Relaxed point defects in Ca3Ta4O12F2 (R-3m)

Each is one defect in a periodic cell, named by the atoms that it adds and removes. Nearby atoms may have rearranged, and its site needn't be the most stable one. Unless it was free, the lattice is the bulk crystal's, which may come from another functional.

O in place of one Ta atom (Ca12F8O49Ta15, charge -7), loosely relaxed in r2SCAN:
84
Lattice="0 8.5698 5.9366 7.4216 -4.2849 5.9366 7.4216 4.2849 -5.9366" pbc="T T T"
F 7.406 4.297 -3.5
Ca 5.567 5.357 -2.822
O 5.103 2.998 -1.902
O 9.727 2.96 -1.927
O 7.376 6.943 -1.895
O 7.417 2.694 -0.474
O 8.797 5.086 -0.466
O 6.037 5.085 -0.431
Ta 5.597 3.222 0.117
Ta 9.245 3.234 0.074
Ta 7.431 6.398 0.119
O 9.73 1.313 0.345
O 11.152 3.769 0.349
O 5.111 1.311 0.365
O 2.353 1.355 0.425
O 12.483 1.361 0.354
O 3.694 3.759 0.399
O 6.01 7.777 0.401
O 8.841 7.776 0.371
O 7.422 10.141 0.418
O 3.638 -0.449 1.911
O 11.196 -0.426 1.916
O 1.418 3.349 1.941
O 9.083 3.324 1.911
O 13.394 3.365 1.918
O 9.629 9.938 1.912
O 5.227 9.954 1.939
O 5.774 3.311 1.95
O 7.439 6.201 1.953
F 7.421 -0.049 2.182
F 3.663 6.453 2.239
F 11.17 6.45 2.19
Ca 9.219 1.159 2.777
Ca 3.825 4.291 2.839
Ca 11.026 4.287 2.781
Ca 5.614 7.394 2.84
Ca 1.884 1.068 2.919
Ca 5.647 1.153 2.851
Ca 9.244 7.386 2.862
Ca 7.424 10.699 2.943
F 3.713 2.131 3.528
F 11.116 2.149 3.532
F 7.428 8.576 3.523
O 5.189 -1.256 3.945
O 7.458 1.978 3.922
O 5.461 5.413 3.905
O 9.429 5.398 3.919
O 11.104 8.992 3.944
O 9.669 -1.242 3.978
O 1.477 5.11 3.966
O 13.33 5.102 3.976
O 3.734 9.023 3.965
O 7.434 4.273 4.959
O 7.427 -1.59 5.42
O 2.325 7.229 5.405
O 12.51 7.219 5.42
O 6.036 0.809 5.67
O 8.814 0.809 5.734
Ta 7.429 2.365 5.749
O 3.715 4.823 5.659
O 11.126 4.817 5.729
Ta 5.773 5.234 5.734
Ta 9.086 5.235 5.747
O 5.104 7.225 5.654
O 9.736 7.222 5.659
Ta 5.577 -1.022 5.892
Ta 9.267 -1.015 5.917
Ta 1.911 5.339 5.896
Ta 12.933 5.336 5.916
Ta 3.756 8.529 5.892
Ta 11.092 8.534 5.891
O 5.855 3.38 6.518
O 7.421 6.09 6.514
O 8.975 3.387 6.558
O 5.168 5.588 7.834
O 7.394 1.679 7.867
O 9.664 5.615 7.861
Ca 5.557 3.2 8.814
Ca 9.272 3.204 8.843
Ta 3.746 6.408 8.847
Ca 7.423 6.439 8.81
Ta 7.401 0.02 8.859
Ta 11.1 6.435 8.856
F 7.409 4.292 9.424

O in place of one Ta atom (Ca12F8O49Ta15, charge -2, atomic moments summing to 0.9 μB), loosely relaxed in r2SCAN:
84
Lattice="0 8.5698 5.9366 7.4216 -4.2849 5.9366 7.4216 4.2849 -5.9366" pbc="T T T"
F 7.323 4.263 -3.483
Ta 7.412 8.47 -2.892
Ca 5.527 5.207 -2.601
O 9.562 2.88 -1.924
O 7.312 6.842 -1.947
O 5.112 2.951 -1.828
O 8.752 5.034 -0.355
O 6.008 5.053 -0.289
O 7.39 2.682 -0.171
Ta 9.244 3.183 -0.098
Ta 5.606 9.653 0.009
Ta 11.173 0.039 0.058
Ta 5.514 3.196 0.243
Ta 7.407 6.367 0.219
O 8.82 7.757 0.277
O 2.239 1.343 0.376
O 5.004 1.289 0.419
O 12.514 1.452 0.377
O 3.605 3.751 0.392
O 6.04 7.804 0.392
O 9.78 1.367 0.523
O 11.048 3.772 0.512
O 7.463 10.167 0.469
O 3.524 -0.475 1.917
O 1.342 3.397 1.872
O 13.362 3.671 1.863
O 9.675 9.835 1.922
O 11.224 -0.427 1.975
O 7.471 6.241 2.024
O 5.234 9.918 1.95
O 5.609 3.228 2.077
O 8.975 3.258 2.186
F 7.374 0.024 2.435
F 3.701 6.429 2.362
F 11.231 6.538 2.363
Ca 1.759 1.128 2.758
Ca 7.445 10.659 2.839
Ca 9.376 0.925 2.945
Ca 5.441 1.059 2.963
O 7.872 3.562 2.964
Ca 3.799 4.284 3.043
Ca 11.174 4.367 2.954
Ca 5.64 7.395 2.957
Ca 9.263 7.433 3.02
Ca 1.895 7.473 3.023
Ta 3.752 10.681 2.978
Ca 12.984 7.598 3.114
F 11.157 2.183 3.517
F 3.535 2.101 3.562
F 7.428 8.605 3.586
O 7.615 2.482 3.74
O 5.771 5.267 3.934
O 9.241 5.308 3.92
O 9.637 -1.312 3.95
O 4.971 -1.151 4.019
O 1.474 5.108 3.959
O 13.437 5.21 4.007
O 3.67 9.004 3.981
O 11.177 9.078 4.037
O 7.333 -1.518 5.449
O 8.761 0.812 5.437
O 6.044 0.907 5.374
O 2.301 7.193 5.407
O 12.556 7.275 5.518
O 3.721 4.823 5.564
O 11.213 4.847 5.571
O 5.061 7.259 5.582
O 9.789 7.315 5.554
Ta 5.641 5.372 5.738
Ta 9.315 5.382 5.759
Ta 9.218 -1.056 5.867
Ta 5.511 -0.976 5.917
Ta 1.889 5.302 5.914
Ta 3.651 8.546 5.92
Ta 7.427 2.158 6.049
O 8.801 3.513 6.186
O 6.079 3.518 6.294
O 7.462 5.906 6.283
O 9.738 5.631 7.802
O 7.489 1.727 7.867
O 5.224 5.639 7.882
Ca 7.564 6.413 8.632
Ta 3.767 6.378 8.827
F 7.48 4.344 9.403

O in place of one Ta atom (Ca12F8O49Ta15, charge -4, atomic moments summing to 0.9 μB), loosely relaxed in r2SCAN:
84
Lattice="0 8.5698 5.9366 7.4216 -4.2849 5.9366 7.4216 4.2849 -5.9366" pbc="T T T"
F 7.514 4.256 -3.431
Ca 5.54 5.201 -2.975
Ca 7.569 2.115 -2.789
Ca 9.362 5.307 -2.82
O 5.368 2.786 -1.997
O 7.745 6.986 -1.987
O 9.751 2.907 -1.819
O 6.177 5.066 -0.627
O 7.504 2.62 -0.449
O 8.91 5.061 -0.408
O 3.717 3.728 -0.237
Ta 5.646 3.218 -0.122
Ta 7.52 6.405 0.005
Ta 11.122 -0.049 0.097
Ta 13.037 3.116 0.085
Ta 9.22 9.767 0.072
Ta 3.747 0.093 0.2
Ta 9.292 3.208 0.201
O 6.049 7.739 0.228
O 8.86 7.854 0.364
O 9.779 1.282 0.513
O 11.205 3.668 0.48
O 7.378 10.181 0.543
O 12.556 1.27 0.573
O 2.382 1.467 0.655
O 5.127 1.519 0.716
O 5.195 4.084 1.734
O 1.642 3.764 1.843
O 7.456 6.18 1.828
O 6.488 3.764 1.871
O 5.075 9.681 1.88
O 11.24 -0.543 2.048
O 9.073 3.337 2.018
O 13.512 3.387 1.984
O 9.642 9.863 2.025
O 3.715 -0.409 2.141
F 11.174 6.408 2.335
F 7.379 -0.103 2.396
F 3.667 6.44 2.351
Ca 5.679 7.345 2.687
Ca 9.204 7.392 2.746
Ta 0.093 4.347 2.924
Ca 9.126 1.203 2.952
Ca 10.967 4.262 2.992
Ta 3.655 10.565 2.956
Ta 11.148 10.64 3.044
Ca 5.52 0.886 3.13
Ca 3.618 4.447 3.418
F 11.156 2.084 3.488
F 7.415 8.504 3.514
F 3.766 2.225 3.582
O 9.508 -1.537 3.899
O 7.182 2.313 3.851
O 9.069 5.39 3.929
O 13.492 5.198 3.981
O 1.459 5.341 4.048
O 5.226 -1.418 4.081
O 5.687 5.441 4.052
O 11.112 8.998 4.115
O 3.822 9.116 4.235
O 8.746 0.775 5.356
O 11.154 4.78 5.419
O 7.449 -1.662 5.535
O 12.506 7.191 5.509
O 5.971 0.711 5.577
Ta 7.3 2.165 5.677
O 3.664 4.956 5.668
Ta 9.236 5.313 5.737
O 9.766 7.201 5.802
O 2.356 7.349 5.779
Ta 9.317 -1.013 5.86
Ta 12.957 5.322 5.898
Ta 5.605 5.44 5.885
O 5.139 7.355 5.911
O 8.769 3.432 6.147
O 5.998 3.508 6.276
O 7.454 5.829 6.44
O 7.404 1.701 7.762
O 9.798 5.329 7.84
O 5.161 5.493 7.961
Ca 9.156 3.128 8.46
Ca 5.611 3.16 8.777
Ca 7.394 6.355 8.946
F 7.468 4.185 9.433

O in place of one Ta atom (Ca12F8O49Ta15, charge -6, atomic moments summing to 0.9 μB), loosely relaxed in r2SCAN:
84
Lattice="0 8.5698 5.9366 7.4216 -4.2849 5.9366 7.4216 4.2849 -5.9366" pbc="T T T"
F 7.405 4.297 -3.498
Ca 5.573 5.356 -2.783
O 5.107 3.008 -1.901
O 9.719 2.964 -1.93
O 7.368 6.935 -1.893
O 7.415 2.696 -0.466
O 8.793 5.086 -0.457
O 6.036 5.085 -0.418
Ta 5.595 3.219 0.116
Ta 9.246 3.234 0.067
Ta 7.431 6.4 0.121
O 9.734 1.311 0.338
O 12.488 1.359 0.338
O 11.154 3.767 0.343
O 2.343 1.35 0.422
O 5.105 1.31 0.363
O 3.69 3.754 0.402
O 6.012 7.782 0.403
O 8.838 7.781 0.369
O 7.422 10.15 0.416
O 3.634 -0.449 1.903
O 11.192 -0.427 1.906
O 1.414 3.347 1.935
O 9.091 3.319 1.908
O 13.392 3.37 1.907
O 9.626 9.94 1.905
O 5.227 9.957 1.933
O 5.769 3.307 1.951
O 7.438 6.207 1.956
F 7.426 -0.042 2.207
F 11.167 6.446 2.213
F 3.667 6.45 2.255
Ca 5.645 1.17 2.848
Ca 9.231 1.174 2.763
Ca 3.837 4.282 2.833
Ca 11.017 4.274 2.766
Ca 5.628 7.39 2.834
Ca 1.888 1.063 2.92
Ca 9.228 7.38 2.858
Ca 7.426 10.698 2.947
F 3.709 2.13 3.532
F 11.124 2.148 3.539
F 7.427 8.58 3.531
O 5.186 -1.266 3.943
O 7.464 2.059 3.915
O 5.519 5.38 3.899
O 9.363 5.355 3.912
O 11.111 8.999 3.942
O 9.674 -1.256 3.982
O 1.46 5.114 3.969
O 13.344 5.105 3.98
O 3.722 9.035 3.968
O 7.442 4.27 5.036
O 7.427 -1.591 5.42
O 2.326 7.227 5.406
O 12.51 7.218 5.42
O 6.04 0.806 5.645
O 3.71 4.825 5.64
O 5.098 7.228 5.635
O 9.741 7.22 5.634
O 8.815 0.803 5.714
O 11.131 4.819 5.708
Ta 7.434 2.282 5.776
Ta 5.698 5.277 5.754
Ta 9.16 5.272 5.774
Ta 5.575 -1.038 5.887
Ta 9.27 -1.033 5.915
Ta 1.895 5.343 5.894
Ta 12.951 5.342 5.914
Ta 3.744 8.54 5.889
Ta 11.105 8.545 5.886
O 5.896 3.405 6.514
O 7.419 6.044 6.511
O 8.942 3.406 6.564
O 5.149 5.599 7.814
O 9.678 5.627 7.845
O 7.391 1.663 7.851
Ca 5.555 3.195 8.824
Ca 7.426 6.444 8.82
Ta 7.398 0.002 8.864
Ca 9.276 3.199 8.857
Ta 3.731 6.416 8.852
Ta 11.115 6.446 8.861
F 7.409 4.292 9.42

Ca in place of one F atom (Ca13F7O48Ta16, charge +1), loosely relaxed in r2SCAN:
84
Lattice="0 8.5698 5.9366 7.4216 -4.2849 5.9366 7.4216 4.2849 -5.9366" pbc="T T T"
Ta 3.702 2.15 -2.895
Ta 7.415 8.585 -2.888
Ca 5.475 5.403 -2.563
O 9.566 3.07 -2.075
O 5.235 3.077 -1.947
O 7.36 6.78 -1.932
O 7.446 2.635 -0.444
O 8.86 5.097 -0.428
O 6.051 5.059 -0.32
Ta 9.288 3.204 -0.079
Ta 7.492 6.458 0.05
Ta 5.561 3.116 0.06
Ta 1.875 3.179 0.095
Ta 5.589 9.638 0.1
O 4.981 1.314 0.309
O 9.839 1.357 0.368
O 11.171 3.664 0.366
O 8.754 7.855 0.409
O 12.75 1.223 0.494
O 6.103 7.814 0.53
O 2.07 1.165 0.626
O 3.711 3.632 0.567
O 7.441 10.463 0.646
O 11.11 -0.481 1.894
O 6.101 3.297 1.941
O 8.909 3.439 1.86
O 13.395 3.491 1.905
O 1.472 3.413 2.047
O 7.494 5.928 1.963
O 5.189 9.844 2.048
O 3.897 -0.189 2.118
O 9.539 9.595 2.157
F 7.425 0.053 2.384
F 3.663 6.443 2.41
F 11.119 6.407 2.39
Ca 9.35 1.027 2.758
Ca 11.198 4.253 2.763
Ta 7.48 4.226 2.979
Ca 5.559 7.415 2.951
Ca 9.25 7.411 3.028
Ca 5.627 1.129 3.112
Ca 3.532 4.355 3.091
Ca 2.024 1.187 3.158
Ca 7.373 10.486 3.186
F 11.045 2.196 3.581
F 3.809 2.265 3.702
F 7.372 8.395 3.7
O 5.161 -1.367 4.003
O 5.969 5.077 3.973
O 8.941 5.057 4.04
O 11.241 9.112 4.007
O 9.78 -1.183 4.125
O 7.543 2.588 4.076
O 13.359 5.006 4.127
O 1.364 5.092 4.147
O 3.569 9.118 4.106
O 2.041 7.363 5.25
O 5.001 7.217 5.406
O 7.467 -1.761 5.464
O 6.114 0.75 5.493
O 3.661 4.868 5.483
O 9.838 7.221 5.451
O 12.692 7.279 5.47
O 11.172 4.918 5.727
O 8.776 0.725 5.762
Ta 5.601 -1.106 5.873
Ta 5.533 5.363 5.879
Ta 11.207 8.582 5.864
Ta 7.447 2.144 6.006
Ta 9.275 5.398 5.958
Ta 1.921 5.54 6.121
Ta 3.583 8.397 6.08
O 7.396 5.918 6.317
O 6.028 3.5 6.355
O 8.793 3.524 6.44
O 5.178 5.601 7.829
O 9.6 5.692 7.911
O 7.35 1.718 7.951
Ca 5.477 3.311 8.738
Ta 3.607 6.505 8.684
Ca 7.277 6.485 8.719
Ca 9.31 3.353 8.811
F 7.356 4.347 9.487
Ca 7.392 4.303 11.742

Ca in place of one F atom (Ca13F7O48Ta16, charge +3), loosely relaxed in r2SCAN:
84
Lattice="0 8.5698 5.9366 7.4216 -4.2849 5.9366 7.4216 4.2849 -5.9366" pbc="T T T"
Ta 3.707 2.14 -2.956
Ta 11.137 2.139 -2.956
Ta 7.421 8.575 -2.955
O 5.248 3.028 -1.991
O 9.601 3.027 -1.987
O 7.423 6.798 -1.989
O 7.421 2.671 -0.434
O 6.018 5.095 -0.439
O 8.819 5.092 -0.433
Ta 3.695 -0.005 0.025
Ta 11.148 -0.001 0.027
Ta 1.846 3.199 0.025
Ta 5.563 3.214 -0.002
Ta 9.278 3.212 0
Ta 12.996 3.2 0.027
Ta 7.419 6.43 -0.001
Ta 5.574 9.655 0.024
Ta 9.274 9.656 0.025
O 5.024 1.366 0.409
O 9.812 1.362 0.414
O 3.694 3.676 0.416
O 11.148 3.674 0.415
O 6.084 7.816 0.416
O 8.751 7.82 0.409
O 2.142 1.237 0.566
O 12.705 1.234 0.569
O 7.421 10.378 0.564
O 5.981 3.452 1.905
O 8.863 3.452 1.908
O 7.421 5.948 1.905
O 3.757 -0.457 1.957
O 11.087 -0.452 1.961
O 1.478 3.48 1.955
O 13.357 3.478 1.961
O 5.148 9.834 1.955
O 9.695 9.829 1.957
F 7.419 0.007 2.391
F 3.715 6.424 2.389
F 11.125 6.425 2.391
Ca 5.589 1.069 2.96
Ca 9.254 1.065 2.962
Ca 3.719 4.307 2.955
Ta 7.422 4.284 2.966
Ca 11.125 4.306 2.961
Ca 5.55 7.48 2.957
Ca 9.29 7.48 2.961
Ca 1.998 1.156 3.186
Ca 12.841 1.156 3.18
Ca 7.419 10.544 3.183
F 3.808 2.2 3.592
F 11.032 2.2 3.595
F 7.419 8.455 3.593
O 7.419 2.597 4
O 5.96 5.128 3.999
O 8.881 5.13 4
O 5.148 -1.346 4.055
O 9.691 -1.346 4.052
O 1.411 5.132 4.052
O 13.433 5.135 4.051
O 3.683 9.066 4.052
O 11.161 9.068 4.055
O 7.421 -1.768 5.515
O 6.085 0.735 5.523
O 8.765 0.738 5.515
O 3.68 4.897 5.519
O 11.164 4.895 5.515
O 5.021 7.219 5.518
O 9.827 7.217 5.523
O 2.175 7.314 5.51
O 12.662 7.31 5.517
Ta 7.425 2.135 5.919
Ta 5.563 5.358 5.92
Ta 9.285 5.357 5.92
O 6.036 3.484 6.352
O 8.811 3.483 6.357
O 7.422 5.885 6.353
O 7.422 1.685 7.862
O 5.17 5.584 7.862
O 9.674 5.584 7.862
Ca 5.553 3.202 8.729
Ca 9.291 3.205 8.732
Ca 7.425 6.444 8.73
F 7.42 4.285 9.53
Ca 7.418 4.285 11.776

Ca in place of one F atom (Ca13F7O48Ta16, charge -1), loosely relaxed in r2SCAN:
84
Lattice="0 8.5698 5.9366 7.4216 -4.2849 5.9366 7.4216 4.2849 -5.9366" pbc="T T T"
Ca 7.481 4.251 -5.878
Ca 7.471 2.167 -2.841
Ca 5.633 5.318 -2.839
Ca 9.279 5.306 -2.846
Ta 11.21 2.097 -2.665
O 5.207 2.954 -1.917
O 9.593 3.034 -1.917
O 7.464 6.868 -1.919
O 7.436 2.679 -0.359
O 6.041 5.082 -0.407
O 8.82 5.078 -0.36
Ta 11.233 0.178 -0.095
Ta 12.885 3.039 -0.096
Ta 5.589 3.202 0.02
Ta 9.361 3.167 0.038
Ta 7.445 6.415 0.018
Ta 3.68 -0.015 0.118
Ta 9.273 9.68 0.118
O 3.668 3.669 0.306
O 6.075 7.845 0.304
O 2.182 1.28 0.464
O 5.039 1.362 0.524
O 8.759 7.812 0.524
O 7.403 10.329 0.466
O 9.75 1.325 0.585
O 11.152 3.756 0.58
O 12.727 1.223 0.763
O 11.145 -0.515 1.9
O 1.475 3.487 1.908
O 5.905 3.514 1.948
O 13.441 3.466 1.896
O 7.328 5.985 1.946
O 5.135 9.833 1.905
O 3.658 -0.514 1.981
O 8.831 3.479 1.959
O 9.693 9.946 1.982
F 7.461 0.048 2.363
F 11.107 6.371 2.365
F 3.738 6.41 2.469
Ca 7.438 -2.091 2.904
Ca 5.593 1.126 2.92
Ca 11.241 4.259 2.947
Ca 9.242 7.452 2.917
Ca 12.948 7.461 2.906
Ta 11.139 -2.13 2.958
Ca 9.355 0.993 2.952
Ta 7.395 4.302 2.996
Ta 14.836 4.274 2.96
Ca 3.656 4.324 3.216
Ca 5.504 7.529 3.21
F 11.155 2.132 3.537
F 3.724 2.149 3.559
F 7.421 8.556 3.557
O 5.288 -1.009 3.874
O 10.937 8.783 3.876
O 9.628 -1.331 3.976
O 7.329 2.617 4.02
O 8.813 5.208 4.024
O 13.389 5.184 3.975
O 1.453 5.06 4.089
O 5.958 5.127 4.123
O 3.767 9.064 4.087
O 7.365 -1.806 5.446
O 12.668 7.383 5.445
O 8.749 0.749 5.459
O 11.147 4.909 5.455
O 2.195 7.303 5.505
O 6.062 0.727 5.618
O 3.693 4.878 5.594
O 5.046 7.216 5.589
O 9.822 7.247 5.626
Ta 9.255 -1.071 5.929
Ta 7.36 2.099 5.934
Ta 9.285 5.436 5.935
Ta 12.977 5.376 5.927
Ta 5.567 5.355 6.061
O 8.78 3.504 6.313
O 6.01 3.477 6.443
O 7.414 5.912 6.444
O 7.513 1.711 7.888
O 9.694 5.496 7.89
O 5.201 5.566 8.016
Ca 9.26 3.223 8.661
F 7.435 4.277 9.552

Ca in place of one F atom (Ca13F7O48Ta16, charge -3), loosely relaxed in r2SCAN:
84
Lattice="0 8.5698 5.9366 7.4216 -4.2849 5.9366 7.4216 4.2849 -5.9366" pbc="T T T"
Ca 7.302 2.179 -2.868
Ca 9.347 5.332 -2.884
Ca 5.697 5.499 -2.757
Ta 3.737 2.066 -2.674
Ta 11.161 2.297 -2.748
O 9.362 2.898 -2.092
O 5.202 3.321 -2.086
O 7.515 6.895 -1.881
O 7.352 2.614 -0.463
O 8.952 5.027 -0.442
O 6.153 5.089 -0.383
Ta 3.765 0.264 -0.054
Ta 5.512 3.043 -0.115
Ta 9.486 3.136 -0.118
Ta 12.763 3.141 -0.057
Ta 7.536 6.353 0.041
Ca 0.019 0.13 0.089
Ta 5.594 9.549 0.154
O 9.772 1.244 0.387
O 3.68 3.798 0.432
O 8.844 7.83 0.424
O 12.627 1.223 0.478
O 2.17 1.324 0.605
O 6.147 7.731 0.587
O 7.411 10.252 0.615
O 5.106 1.379 0.868
O 11.107 3.69 0.898
O 8.748 3.267 1.837
O 11.018 -0.618 1.87
O 13.453 3.419 1.932
O 5.942 3.6 1.86
O 9.857 9.801 1.947
O 1.513 3.586 1.987
O 7.658 5.947 1.97
O 3.718 -0.398 2.091
O 5.134 9.761 2.121
F 7.446 0.065 2.316
F 3.721 6.444 2.384
F 11.173 6.392 2.479
Ca 9.38 0.999 2.738
Ca 3.816 4.272 2.787
Ta 7.452 4.194 2.901
Ca 9.366 7.628 2.867
Ta 14.826 4.289 2.982
Ca 5.638 7.419 2.975
Ca 5.577 1.001 3.086
Ca 11.176 4.288 3.192
F 7.467 8.552 3.508
F 11.109 2.098 3.581
F 3.755 2.209 3.578
O 5.527 -1.367 3.903
O 9.557 -1.2 3.969
O 7.261 2.58 4.039
O 6.035 5.218 3.987
O 3.268 8.839 3.959
O 11.263 8.991 4.007
O 8.948 4.862 4.071
O 1.314 5.309 4.077
O 13.37 4.927 4.189
O 3.698 5.001 5.386
O 9.828 7.125 5.357
O 5.062 7.386 5.464
O 7.413 -1.733 5.646
O 5.892 0.746 5.553
O 8.64 0.785 5.614
O 12.665 7.196 5.593
O 11.163 4.788 5.678
O 2.192 7.368 5.753
Ta 9.256 -1.059 5.934
Ta 5.519 5.493 5.9
Ta 7.272 2.123 5.951
Ta 9.264 5.312 5.995
Ta 1.889 5.47 6.017
Ta 11.153 8.439 5.958
O 5.956 3.574 6.332
O 7.433 5.944 6.326
O 8.693 3.45 6.444
O 5.183 5.674 7.821
O 7.204 1.734 7.922
O 9.628 5.605 7.878
Ca 5.476 3.437 8.675
Ca 7.491 6.485 8.711
Ca 9.207 3.129 8.781
F 7.386 4.325 9.592

Ca in place of one F atom (Ca13F7O48Ta16, charge +2, atomic moments summing to 0.2 μB), relaxed in r2SCAN:
84
Lattice="0 8.5698 5.9366 7.4216 -4.2849 5.9366 7.4216 4.2849 -5.9366" pbc="T T T"
Ca 7.421 4.285 -5.914
Ta 3.703 2.138 -2.957
Ta 11.14 2.138 -2.957
Ta 7.421 8.578 -2.957
Ca 7.419 2.113 -2.813
Ca 5.539 5.371 -2.815
Ca 9.301 5.372 -2.812
O 5.182 2.991 -1.933
O 9.662 2.992 -1.932
O 7.422 6.871 -1.933
O 7.421 2.686 -0.423
O 6.033 5.086 -0.426
O 8.806 5.085 -0.422
Ta 3.707 -0.003 0.012
Ta 11.136 0.001 0.015
Ta 1.852 3.208 0.013
Ta 5.562 3.213 0.015
Ta 9.278 3.213 0.016
Ta 12.988 3.209 0.014
Ta 7.419 6.431 0.015
Ta 5.569 9.646 0.013
Ta 9.277 9.645 0.012
O 5.039 1.357 0.435
O 9.799 1.355 0.437
O 3.694 3.692 0.439
O 11.148 3.69 0.437
O 6.07 7.809 0.439
O 8.766 7.812 0.435
O 2.206 1.274 0.474
O 12.644 1.27 0.482
O 7.421 10.309 0.476
O 3.733 -0.476 1.936
O 11.109 -0.473 1.94
O 5.97 3.447 1.928
O 8.872 3.447 1.929
O 1.452 3.468 1.936
O 13.386 3.47 1.94
O 7.421 5.96 1.929
O 5.144 9.863 1.937
O 9.7 9.86 1.936
F 7.421 0.016 2.417
F 3.724 6.419 2.418
F 11.118 6.419 2.416
Ca 5.56 1.061 2.968
Ca 9.283 1.058 2.971
Ca 3.698 4.284 2.965
Ta 7.421 4.285 2.972
Ca 11.146 4.285 2.97
Ca 5.559 7.509 2.966
Ca 9.283 7.508 2.969
F 3.734 2.156 3.535
F 11.108 2.157 3.536
F 7.422 8.542 3.534
O 5.162 -1.32 4.031
O 9.679 -1.323 4.029
O 7.42 2.607 4.012
O 1.439 5.132 4.028
O 5.969 5.123 4.012
O 8.873 5.125 4.013
O 13.406 5.134 4.029
O 3.697 9.041 4.028
O 11.146 9.044 4.031
O 7.421 -1.747 5.526
O 6.076 0.754 5.513
O 8.772 0.757 5.507
O 3.692 4.88 5.51
O 11.152 4.879 5.508
O 5.041 7.216 5.51
O 9.806 7.214 5.513
O 2.193 7.303 5.523
O 12.644 7.3 5.527
Ta 7.424 2.137 5.925
Ta 5.564 5.357 5.926
Ta 9.282 5.356 5.925
O 6.036 3.484 6.365
O 8.81 3.483 6.37
O 7.422 5.884 6.365
O 7.421 1.703 7.873
O 5.184 5.576 7.873
O 9.657 5.575 7.874
Ca 5.554 3.203 8.754
Ca 9.29 3.205 8.758
Ca 7.424 6.442 8.755
F 7.419 4.284 9.581

Ca in place of one O atom (Ca13F8O47Ta16, charge +2), loosely relaxed in r2SCAN:
84
Lattice="0 8.5698 5.9366 7.4216 -4.2849 5.9366 7.4216 4.2849 -5.9366" pbc="T T T"
F 7.45 4.335 -3.596
Ta 3.791 2.097 -2.751
O 5.283 3.187 -2.084
O 9.674 3.022 -1.943
O 7.461 6.9 -1.918
O 5.998 5.095 -0.465
O 7.33 2.459 -0.412
O 8.699 5.002 -0.405
Ta 5.54 3.276 -0.066
Ta 1.859 3.213 0.028
Ta 9.249 3.179 0
Ta 12.97 3.208 0.043
Ta 7.406 6.436 -0.015
Ta 5.549 9.652 0.041
Ta 11.131 -0.035 0.062
O 9.601 1.243 0.41
O 11.068 3.665 0.439
O 2.334 1.354 0.472
O 12.45 1.355 0.463
O 3.706 3.73 0.472
O 6.032 7.774 0.451
O 8.805 7.772 0.452
O 7.416 10.172 0.451
O 11.1 -0.546 1.907
O 3.835 -0.39 1.858
O 5.966 3.303 1.858
O 8.826 3.393 1.921
O 1.423 3.463 1.921
O 7.389 5.933 1.917
O 9.69 9.919 1.916
O 13.363 3.447 1.96
O 5.196 9.855 1.986
F 7.361 0.036 2.264
F 3.682 6.377 2.343
F 11.159 6.413 2.445
Ca 5.503 7.5 2.823
Ca 9.298 7.488 2.823
Ca 7.39 10.767 2.824
Ca 12.974 1.066 2.892
Ta 3.721 -2.117 2.967
Ca 1.85 1.088 2.96
Ca 3.693 4.28 2.961
Ta 7.406 4.265 2.967
Ca 11.095 4.277 3.022
Ta 14.822 4.297 2.986
Ca 12.975 7.536 3.023
Ca 7.409 -2.122 3.122
Ca 9.253 1.073 3.121
Ca 5.544 1.084 3.292
F 11.122 2.128 3.501
F 3.67 2.165 3.591
F 7.435 8.563 3.606
O 3.593 8.828 3.853
O 9.637 -1.279 4.004
O 5.165 -1.233 4.033
O 7.36 2.571 4.033
O 8.83 5.046 4.026
O 1.466 5.087 4.019
O 5.932 5.11 3.994
O 11.177 9.113 4.026
O 13.41 5.114 4.06
O 9.634 7.293 5.401
O 7.397 -1.579 5.521
O 8.777 0.811 5.521
O 11.12 4.87 5.495
O 3.729 4.966 5.533
O 12.475 7.217 5.494
O 2.298 7.257 5.471
O 5.247 7.422 5.528
O 5.999 0.821 5.601
Ta 1.84 5.367 5.921
Ta 5.583 5.399 5.937
Ca 7.559 8.491 5.897
Ta 3.645 8.564 5.872
Ta 7.417 2.161 5.98
Ta 9.307 5.375 5.998
O 7.435 6.063 6.348
O 8.762 3.538 6.4
O 6.071 3.58 6.375
O 9.733 5.657 7.845
O 7.407 1.701 7.897
O 5.186 5.658 7.858
Ca 9.273 3.227 8.829
F 7.428 4.302 9.441
